Relaxed structures: P63mc BeO(10-10) on Pnma TcP3(100)

4 cells of BeO(10-10) on 3 of TcP3(100), with [1-21-3] along [001]; the film is strained by +3.8% and −2.0% in the plane and −0.1% along its normal. The learned potential PET-MAD placed the film on the substrate, for up to three pairs of terminations. DFT then relaxed up to 6 Å on each side of the interface, with the rest of the substrate held and the rest of the film rigid, and the same atoms of each slab alone.

The strained slab of P63mc BeO(10-10) alone (56 Be and 56 O atoms), relaxed in r2SCAN+rVV10:
112
Lattice="0 5.1293 0 -9.3166 0 0 0 0 28" pbc="T T F"
O -6.857 0.034 6.684
O -9.186 1.316 6.684
O -2.199 2.599 6.684
O -4.528 3.881 6.684
Be -3.749 0.023 6.894
Be -6.079 1.305 6.894
Be -8.408 2.587 6.894
Be -1.42 3.87 6.894
Be -8.312 0.168 7.303
Be -1.325 1.451 7.303
Be -3.654 2.733 7.303
Be -5.983 4.015 7.303
O -2.229 0.004 7.366
O -4.558 1.286 7.366
O -6.887 2.568 7.366
O -9.216 3.851 7.366
O -8.039 0.646 8.97
Be -4.843 0.784 8.998
O -1.052 1.929 8.97
Be -7.173 2.066 8.998
O -3.381 3.211 8.969
Be -0.185 3.349 8.998
O -5.71 4.493 8.969
Be -2.514 4.631 8.998
O -3.388 0.642 9.732
Be -0.166 0.81 9.72
O -5.717 1.925 9.732
Be -2.495 2.092 9.72
O -8.046 3.207 9.732
Be -4.824 3.374 9.72
O -1.058 4.49 9.732
Be -7.153 4.657 9.72
Be -3.669 0.157 11.286
O -9.21 1.28 11.279
Be -5.998 1.439 11.286
O -2.222 2.563 11.279
Be -8.327 2.722 11.286
O -4.551 3.845 11.279
Be -1.34 4.004 11.286
O -6.88 5.128 11.279
Be -8.328 0.158 12.06
O -4.549 1.28 12.068
Be -1.341 1.44 12.06
O -6.879 2.563 12.068
Be -3.67 2.723 12.06
O -9.208 3.845 12.068
Be -5.999 4.005 12.06
O -2.22 5.127 12.068
O -8.045 0.639 13.606
Be -4.833 0.798 13.613
O -1.058 1.922 13.606
Be -7.162 2.08 13.613
O -3.387 3.204 13.606
Be -0.175 3.363 13.613
O -5.716 4.486 13.606
Be -2.504 4.645 13.613
O -3.385 0.639 14.395
Be -0.176 0.799 14.387
O -5.714 1.922 14.395
Be -2.505 2.082 14.387
O -8.043 3.204 14.395
Be -4.834 3.364 14.387
O -1.056 4.486 14.395
Be -7.163 4.646 14.387
Be -3.669 0.157 15.94
O -9.21 1.28 15.933
Be -5.998 1.439 15.94
O -2.222 2.563 15.933
Be -8.327 2.722 15.94
O -4.551 3.845 15.933
Be -1.34 4.004 15.94
O -6.88 5.128 15.933
Be -8.328 0.158 16.714
O -4.549 1.28 16.722
Be -1.341 1.44 16.714
O -6.879 2.563 16.722
Be -3.67 2.723 16.714
O -9.208 3.845 16.722
Be -5.999 4.005 16.714
O -2.22 5.127 16.722
O -8.044 0.646 18.263
Be -4.824 0.809 18.274
O -1.057 1.928 18.263
Be -7.153 2.092 18.274
O -3.386 3.21 18.263
Be -0.166 3.374 18.274
O -5.715 4.493 18.263
Be -2.495 4.656 18.274
O -3.379 0.649 19.029
Be -0.184 0.786 18.994
O -5.708 1.931 19.029
Be -2.513 2.068 18.994
O -8.037 3.213 19.029
Be -4.843 3.35 18.994
O -1.05 4.496 19.029
Be -7.172 4.633 18.994
O -6.883 0.011 20.621
O -9.213 1.293 20.621
O -2.225 2.575 20.621
O -4.554 3.858 20.621
Be -3.653 0.173 20.681
Be -5.982 1.455 20.681
Be -8.311 2.737 20.681
Be -1.324 4.02 20.681
Be -8.405 0.027 21.088
Be -1.418 1.309 21.088
Be -3.747 2.591 21.088
Be -6.076 3.874 21.088
O -2.198 0.037 21.307
O -4.528 1.32 21.307
O -6.857 2.602 21.307
O -9.186 3.884 21.307
